Relaxed point defects in BaAlBO4 (Cm)

Each is one defect in a periodic cell, named by the atoms that it adds and removes. Nearby atoms may have rearranged, and its site needn't be the most stable one. Unless it was free, the lattice is the bulk crystal's, which may come from another functional.

Cu in place of one Al atom (Al7B8Ba8CuO32, charge -2), loosely relaxed in r2SCAN:
56
Lattice="-5.7348 0 8.2793 -8.806 -5.2038 0.0031 8.806 -5.2038 -0.0031" pbc="T T T"
Ba 0 -5.222 0.022
Ba -8.678 -5.147 0.078
Ba -4.581 -2.797 0.148
O -4.483 -5.35 0.729
B -3.065 -5.369 0.856
O -0.23 -2.736 0.904
O -0.171 -7.772 1.03
B 1.322 -7.693 0.952
B 5.75 -5.306 0.972
O 4.27 -5.227 1.009
B 1.236 -2.496 1.012
O -2.53 -4.142 1.527
O 1.938 -3.696 1.549
O -6.852 -3.624 1.479
O -2.467 -9.344 1.686
O -2.594 -6.535 1.686
O 1.776 -6.449 1.693
O -2.635 -1.332 1.697
O -7.386 -6.562 1.861
Al -1.615 -2.723 1.948
Al -1.572 -7.891 2.039
Al 2.837 -5.106 1.993
Cu -5.832 -5.461 2.212
O -1.199 -2.86 3.641
O -1.082 -7.954 3.716
O 3.299 -4.996 3.667
O -5.332 -4.57 3.861
Ba -7.193 -2.65 4.001
Ba -7.288 -7.708 4.142
Ba -2.896 -5.255 4.064
Ba -2.862 -0.073 4.174
B -1.479 -7.895 5.144
O -7.322 -5.135 5.129
B 2.914 -5.108 5.096
B -5.826 -4.971 5.141
B -1.473 -2.724 5.092
O -2.963 -7.875 5.183
O 1.459 -5.258 5.185
O -2.934 -2.652 5.303
O -9.63 -6.691 5.6
O -5.242 -6.255 5.607
O -5.193 -1.059 5.685
O -5.455 -9.082 5.822
O -0.933 -6.703 5.795
O -0.929 -3.888 5.812
O -9.813 -3.91 5.86
Al -4.429 -7.7 6.102
Al -8.749 -5.268 6.121
O -5.479 -3.868 6.094
Al 0.029 -5.306 6.179
Al -4.405 -2.508 6.233
O -4.074 -7.489 7.782
O -8.231 -5.502 7.761
O 0.476 -5.311 7.862
O -3.988 -2.255 7.905
Ba -1.395 -2.63 8.275

Cu in place of one Al atom (Al7B8Ba8CuO32, atomic moments summing to 1.9 μB), loosely relaxed in r2SCAN:
56
Lattice="-5.7348 0 8.2793 -8.806 -5.2038 0.0031 8.806 -5.2038 -0.0031" pbc="T T T"
Ba -0.05 -5.213 0.01
Ba -4.454 -2.646 0.009
B 1.295 -7.736 0.922
O -4.56 -5.278 0.853
B -3.079 -5.252 0.936
O -0.186 -7.783 0.955
O 4.28 -5.235 0.994
B 5.761 -5.238 0.989
O -0.161 -2.706 1.003
B 1.312 -2.565 1.006
O 1.779 -6.499 1.586
O -2.566 -6.433 1.64
O -2.587 -4.039 1.61
O -6.954 -3.666 1.633
O 1.977 -3.711 1.638
O -2.535 -9.239 1.696
O -2.546 -1.237 1.688
O -7.241 -6.547 1.809
Al -1.573 -7.819 2.01
Al 2.844 -5.178 1.979
Al -1.593 -2.655 1.999
Cu -5.976 -5.203 2.072
O -1.07 -7.755 3.678
O 3.279 -5.27 3.656
O -1.147 -2.761 3.674
O -5.321 -5.087 3.796
Ba -2.757 -5.202 4.125
Ba -7.217 -2.594 4.105
Ba -7.304 -7.803 4.19
Ba -2.88 -0.021 4.168
O -2.961 -7.78 5.148
B -1.481 -7.806 5.098
B 2.917 -5.224 5.085
O -7.333 -5.135 5.145
B -1.472 -2.646 5.109
B -5.858 -5.185 5.161
O 1.448 -5.204 5.19
O -2.934 -2.603 5.259
O -5.315 -9.225 5.722
O -9.673 -6.635 5.678
O -9.795 -3.832 5.749
O -0.935 -6.638 5.819
O -5.433 -6.435 5.801
O -0.927 -3.823 5.822
O -5.353 -1.213 5.767
O -5.317 -4.025 5.913
Al -4.405 -7.797 6.114
Al -8.79 -5.203 6.102
Al 0.025 -5.237 6.186
Al -4.385 -2.584 6.21
O -4.001 -7.768 7.798
O -8.396 -5.254 7.797
O 0.475 -5.229 7.866
O -3.964 -2.412 7.896
Ba -14.491 -5.185 8.276
Ba -1.325 -2.641 8.257

Cu in place of one Al atom (Al7B8Ba8CuO32, charge +2), loosely relaxed in r2SCAN:
56
Lattice="-5.7348 0 8.2793 -8.806 -5.2038 0.0031 8.806 -5.2038 -0.0031" pbc="T T T"
B 1.138 -7.591 0.723
B 1.224 -2.941 0.775
O -0.219 -7.765 0.911
O 4.247 -5.231 0.938
B 5.722 -5.121 0.919
B -3.156 -5.125 0.995
O -0.063 -2.553 1.043
O -4.612 -5.125 1.185
O 1.805 -6.629 1.466
O -2.521 -6.338 1.494
O -2.461 -1.133 1.484
O -7.293 -4.383 1.63
O -2.505 -3.945 1.592
O 1.905 -3.756 1.65
O -2.642 -9.14 1.697
Al 2.839 -5.258 1.923
Al -1.64 -7.754 1.966
Al -1.581 -2.53 1.973
Cu -5.881 -5.186 2.462
O -7.669 -4.991 2.868
O -1.174 -7.558 3.613
O 3.222 -5.455 3.589
O -1.108 -2.55 3.615
O -5.279 -5.958 3.956
Ba -2.837 -10.382 4.082
Ba -2.74 -5.185 4.101
Ba 1.447 -7.784 4.151
Ba 1.507 -2.627 4.229
B 2.98 -5.331 5.025
B -1.419 -2.571 5.043
B -1.407 -7.751 5.06
O -2.858 -2.451 5.233
B -5.709 -5.441 5.313
O 1.555 -5.099 5.265
O -2.83 -7.698 5.358
O -7.133 -5.117 5.45
O -9.651 -3.831 5.482
O -5.04 -9.42 5.593
O -0.936 -3.826 5.643
O -9.525 -6.659 5.698
O -4.939 -4.262 5.72
O -5.444 -1.405 5.719
O -0.702 -6.672 5.787
Al -8.757 -5.171 6.074
Al 0.052 -5.155 6.125
Al -4.324 -2.683 6.084
Al -4.32 -7.952 6.167
O -5.43 -6.617 6.154
O -8.705 -5.049 7.807
O 0.392 -4.941 7.806
O -3.978 -2.593 7.843
O -3.998 -8.157 7.9
Ba 2.937 -5.268 8.045
Ba -10.08 -7.768 8.159
Ba -1.347 -7.802 8.177
Ba -6.135 -5.188 8.218

Cu in place of one Al atom (Al7B8Ba8CuO32, charge +4), loosely relaxed in r2SCAN:
56
Lattice="-5.7348 0 8.2793 -8.806 -5.2038 0.0031 8.806 -5.2038 -0.0031" pbc="T T T"
Ba 0.164 -5.144 0.132
B 1.2 -7.869 0.921
O -0.246 -7.628 0.948
B 5.777 -5.251 0.878
O 4.325 -5.304 1.016
B -2.664 -5.241 0.966
B 1.484 -2.708 1.017
O 0.082 -2.539 1.294
O -2.439 -1.314 1.351
O 1.936 -6.743 1.482
O -2.48 -9.311 1.629
O -6.546 -6.779 1.611
O -2.76 -6.482 1.55
O -2.122 -4.204 1.688
O 1.99 -3.927 1.672
O -7.506 -3.903 1.786
Cu -6.168 -5.099 1.903
Al -1.654 -7.832 1.968
Al 2.905 -5.383 1.995
Al -1.49 -2.585 2.015
O -4.798 -4.033 2.287
O -4.737 -2.989 3.087
O -1.25 -7.697 3.633
O 3.305 -5.512 3.671
O -1.243 -2.339 3.699
Ba 1.444 -2.729 4.11
Ba -2.879 -0.047 4.056
Ba 1.417 -7.864 4.162
Ba -2.897 -5.266 4.212
B -1.516 -7.825 5.059
B 2.879 -5.371 5.059
O 1.41 -5.28 5.088
B -1.523 -2.567 5.11
O -2.951 -7.877 5.282
O -2.972 -2.641 5.275
O -7.321 -5.311 5.363
B -5.967 -5.35 5.548
O -0.928 -3.83 5.544
O -5.358 -9.353 5.627
O -5.326 -6.553 5.64
O -9.669 -3.811 5.621
O -0.983 -6.622 5.749
O -5.26 -4.193 5.72
O -5.507 -1.352 5.827
O -9.782 -6.658 5.901
Al -4.435 -7.997 6.141
Al -0.024 -5.211 6.058
Al -8.884 -5.225 6.184
Al -4.45 -2.673 6.154
O 0.352 -5.07 7.733
O -4.092 -8.139 7.843
O -8.712 -5.043 7.93
O -4.071 -2.784 7.85
Ba -1.4 -7.747 8.13
Ba 2.952 -5.302 8.192
Ba -1.377 -2.777 8.218

Cu in place of one Al atom (Al7B8Ba8CuO32, charge -4), relaxed in r2SCAN:
56
Lattice="-5.7348 0 8.2793 -8.806 -5.2038 0.0031 8.806 -5.2038 -0.0031" pbc="T T T"
Ba 4.32 -2.569 0.023
Ba -0.004 -5.201 0.105
Ba -4.622 -2.819 0.076
Ba -8.484 -5.169 0.188
O -4.409 -5.308 0.742
B -2.991 -5.315 0.837
O 4.135 -5.264 0.892
O -0.188 -7.837 1.046
B 1.299 -7.7 0.973
B 5.626 -5.254 0.961
O -0.18 -2.642 1.02
B 1.312 -2.585 1.035
O -2.457 -4.074 1.49
O -6.798 -3.611 1.476
O -2.491 -6.481 1.627
O -2.806 -9.212 1.721
O 1.847 -3.817 1.667
O -2.796 -1.317 1.651
O -7.039 -6.66 1.765
O 1.698 -6.484 1.755
Al -1.607 -7.954 2.037
Al 2.825 -5.191 2.045
Al -1.63 -2.587 1.977
Cu -5.665 -5.399 2.269
O -1.2 -7.687 3.726
O 3.339 -5.168 3.708
O -1.276 -2.892 3.678
O -5.295 -4.527 3.904
Ba -2.855 -5.273 4.035
Ba -7.3 -2.751 4.013
Ba -7.348 -7.674 4.09
Ba -11.484 -5.244 4.213
O 1.324 -5.184 5.072
B 2.812 -5.166 5.103
B -1.546 -2.714 5.118
B -1.481 -7.816 5.164
O -7.247 -5.222 5.157
B -5.767 -5.021 5.171
O -2.936 -7.926 5.296
O -3.002 -2.572 5.288
O -5.157 -6.318 5.537
O -9.631 -6.701 5.64
O -9.63 -3.836 5.738
O -5.581 -9.097 5.784
O -5.536 -1.187 5.794
O -0.976 -6.655 5.895
O -1.06 -3.88 5.865
Al -4.454 -7.802 6.134
Al -8.712 -5.272 6.079
O -5.444 -3.958 6.143
Al -0.006 -5.24 6.207
Al -4.475 -2.502 6.23
O -8.203 -5.427 7.724
O -4.14 -7.439 7.809
O 0.468 -5.18 7.885
O -3.997 -2.525 7.9

Cu in place of one Al atom (Al7B8Ba8CuO32, charge -3, atomic moments summing to 0.3 μB), loosely relaxed in r2SCAN:
56
Lattice="-5.7348 0 8.2793 -8.806 -5.2038 0.0031 8.806 -5.2038 -0.0031" pbc="T T T"
Ba 4.333 -2.603 0.016
Ba -0.002 -5.211 0.087
Ba -4.609 -2.793 0.096
Ba -8.627 -5.184 0.216
O -4.461 -5.315 0.682
B -3.042 -5.325 0.822
O 4.186 -5.266 0.938
B 1.301 -7.708 0.965
B 5.672 -5.268 0.961
O -0.195 -2.676 0.991
B 1.299 -2.552 1.025
O -0.191 -7.813 1.063
O -2.518 -4.089 1.496
O -6.833 -3.635 1.455
O -2.56 -6.484 1.644
O 1.885 -3.786 1.607
O -2.692 -9.245 1.703
O 1.735 -6.491 1.739
O -2.709 -1.31 1.66
O -7.143 -6.633 1.808
Al -1.614 -7.899 2.049
Al 2.826 -5.169 2.033
Al -1.628 -2.656 1.972
Cu -5.707 -5.406 2.252
O -1.195 -7.723 3.738
O 3.33 -5.113 3.698
O -1.258 -2.88 3.672
O -5.301 -4.523 3.896
Ba -7.294 -2.744 4.002
Ba -7.332 -7.685 4.109
Ba -2.864 -5.272 4.057
Ba -11.547 -5.254 4.182
O 1.38 -5.217 5.119
B 2.861 -5.152 5.112
B -1.525 -2.715 5.119
B -1.496 -7.839 5.178
O -7.268 -5.193 5.151
B -5.789 -5.002 5.161
O -2.958 -7.946 5.293
O -2.981 -2.588 5.298
O -5.195 -6.301 5.542
O -9.642 -6.7 5.647
O -5.506 -9.116 5.825
O -9.695 -3.857 5.786
O -1.022 -3.885 5.848
O -5.39 -1.136 5.78
O -0.986 -6.667 5.891
Al -4.463 -7.752 6.128
Al -8.725 -5.269 6.087
O -5.447 -3.946 6.146
Al 0.002 -5.263 6.192
Al -4.453 -2.523 6.233
O -8.207 -5.45 7.732
O -4.13 -7.46 7.802
O 0.472 -5.217 7.873
O -3.979 -2.4 7.898

Cu in place of one Al atom (Al7B8Ba8CuO32, charge -1, atomic moments summing to 1 μB), relaxed in r2SCAN:
56
Lattice="-5.7348 0 8.2793 -8.806 -5.2038 0.0031 8.806 -5.2038 -0.0031" pbc="T T T"
Ba 0.081 -10.332 0.04
Ba -0.05 -5.209 0.017
Ba -4.579 -2.76 0.102
B 1.292 -7.677 0.944
B -3.073 -5.37 0.939
O -4.525 -5.35 0.892
O -0.198 -2.691 0.942
O -0.193 -7.766 1.016
B 5.74 -5.309 0.979
O 4.258 -5.242 0.999
B 1.274 -2.507 0.987
O -2.515 -4.139 1.535
O -6.886 -3.624 1.479
O 1.944 -3.688 1.568
O -2.494 -9.338 1.688
O -2.602 -6.526 1.74
O 1.741 -6.443 1.691
O -2.637 -1.335 1.692
O -7.264 -6.531 1.796
Al -1.58 -7.898 2.047
Al 2.829 -5.119 1.989
Al -1.607 -2.715 1.958
Cu -5.899 -5.327 2.199
O -1.179 -2.855 3.643
O -1.076 -7.968 3.719
O 3.284 -5.009 3.667
O -5.324 -4.538 3.801
Ba 1.597 -7.801 4.028
Ba -2.839 -5.253 4.125
Ba 1.484 -2.583 4.153
Ba -2.861 -0.075 4.165
B -1.469 -7.91 5.146
O -7.298 -5.155 5.136
B 2.921 -5.116 5.097
B -5.811 -4.99 5.109
B -1.464 -2.718 5.089
O -2.947 -7.888 5.192
O 1.462 -5.256 5.199
O -2.921 -2.644 5.29
O -5.212 -6.281 5.499
O -9.618 -6.7 5.605
O -5.203 -1.076 5.688
O -5.449 -9.087 5.816
O -0.922 -6.709 5.79
O -0.93 -3.895 5.806
O -9.792 -3.911 5.868
Al -4.419 -7.703 6.096
Al -8.743 -5.278 6.12
O -5.428 -3.91 6.053
Al 0.026 -5.307 6.185
Al -4.392 -2.52 6.212
O -4.09 -7.472 7.779
O -8.348 -5.51 7.803
O 0.463 -5.31 7.866
O -3.973 -2.304 7.886
Ba -1.343 -2.661 8.242

Cu in place of one Al atom (Al7B8Ba8CuO32, charge +1, atomic moments summing to 2.8 μB), loosely relaxed in r2SCAN:
56
Lattice="-5.7348 0 8.2793 -8.806 -5.2038 0.0031 8.806 -5.2038 -0.0031" pbc="T T T"
O -4.576 -5.209 0.859
B -3.066 -5.218 0.94
O -0.166 -7.736 0.975
B 1.311 -7.749 0.953
O 4.295 -5.23 1.034
B 5.769 -5.225 0.989
O -0.151 -2.685 1.004
B 1.323 -2.627 0.962
O 1.872 -6.593 1.646
O -2.587 -6.412 1.63
O -2.577 -4.016 1.607
O 1.935 -3.776 1.616
O -2.513 -9.218 1.653
O -7.192 -3.792 1.727
O -2.5 -1.211 1.684
O -7.201 -6.588 1.756
Al -1.589 -7.796 2.005
Cu -6.006 -5.191 2.039
Al 2.86 -5.2 2.01
Al -1.582 -2.64 2.02
O -1.108 -7.741 3.667
O 3.289 -5.196 3.688
O -5.358 -5.144 3.732
O -1.111 -2.762 3.682
Ba -2.765 -5.208 4.148
Ba 1.528 -7.771 4.183
Ba -11.666 -5.207 4.157
Ba 1.526 -2.615 4.183
B -1.477 -7.806 5.091
B 2.915 -5.195 5.108
B -1.48 -2.639 5.102
O -2.943 -7.797 5.195
O -7.318 -5.181 5.162
B -5.867 -5.187 5.159
O 1.442 -5.177 5.198
O -2.946 -2.574 5.202
O -9.681 -6.641 5.696
O -9.743 -3.82 5.722
O -5.34 -9.205 5.782
O -0.91 -6.633 5.786
O -5.342 -6.401 5.784
O -5.33 -4.002 5.829
O -0.98 -3.827 5.831
O -5.369 -1.2 5.776
Al -8.793 -5.215 6.097
Al -4.382 -7.81 6.158
Al 0.009 -5.213 6.173
Al -4.384 -2.574 6.165
O -8.411 -5.227 7.801
O -3.961 -7.827 7.854
O 0.434 -5.244 7.853
O -3.969 -2.501 7.861
Ba -1.31 -7.778 8.231
Ba -1.317 -2.652 8.245
Ba -5.751 -5.201 8.271
Ba 3.052 -5.21 8.259

Cu in place of one Al atom (Al7B8Ba8CuO32, charge +3, atomic moments summing to 0.9 μB), loosely relaxed in r2SCAN:
56
Lattice="-5.7348 0 8.2793 -8.806 -5.2038 0.0031 8.806 -5.2038 -0.0031" pbc="T T T"
Ba 0.166 -5.162 0.1
B 1.203 -7.852 0.933
O -0.263 -7.663 0.917
B 5.736 -5.255 0.919
O 4.28 -5.308 1.049
B -2.643 -5.223 0.959
B 1.452 -2.748 0.968
O 0.04 -2.533 1.16
O -2.473 -1.301 1.426
O -2.739 -6.465 1.541
O -6.577 -6.814 1.557
O 1.879 -6.734 1.586
O -2.52 -9.293 1.652
O -2.126 -4.187 1.698
O 1.907 -3.943 1.701
O -7.517 -3.914 1.761
Cu -6.213 -5.142 1.861
Al -1.653 -7.835 1.971
Al 2.874 -5.369 2.047
Al -1.468 -2.566 2.017
O -4.8 -4.1 2.314
O -4.771 -2.988 2.983
O -1.213 -7.65 3.621
O 3.302 -5.437 3.708
O -1.144 -2.352 3.691
Ba 1.477 -2.776 4.146
Ba -2.891 -0.081 4.079
Ba 1.415 -7.815 4.192
Ba -2.858 -5.281 4.244
B -1.515 -7.816 5.044
B 2.894 -5.349 5.1
B -1.515 -2.571 5.086
O -2.953 -7.932 5.227
O 1.421 -5.295 5.15
O -2.975 -2.667 5.191
O -7.315 -5.345 5.371
B -5.955 -5.344 5.517
O -5.277 -6.524 5.633
O -5.271 -4.167 5.628
O -9.625 -3.788 5.603
O -0.907 -3.811 5.586
O -5.37 -9.339 5.731
O -1.028 -6.604 5.762
O -5.452 -1.346 5.849
O -9.832 -6.63 5.896
Al -0.031 -5.218 6.078
Al -4.41 -2.684 6.136
Al -4.4 -7.987 6.152
Al -8.886 -5.228 6.171
O 0.308 -5.106 7.767
O -4.011 -2.909 7.817
O -4.035 -8.033 7.856
O -8.678 -5.03 7.918
Ba -1.364 -7.734 8.11
Ba 2.907 -5.261 8.201
Ba -1.355 -2.78 8.198
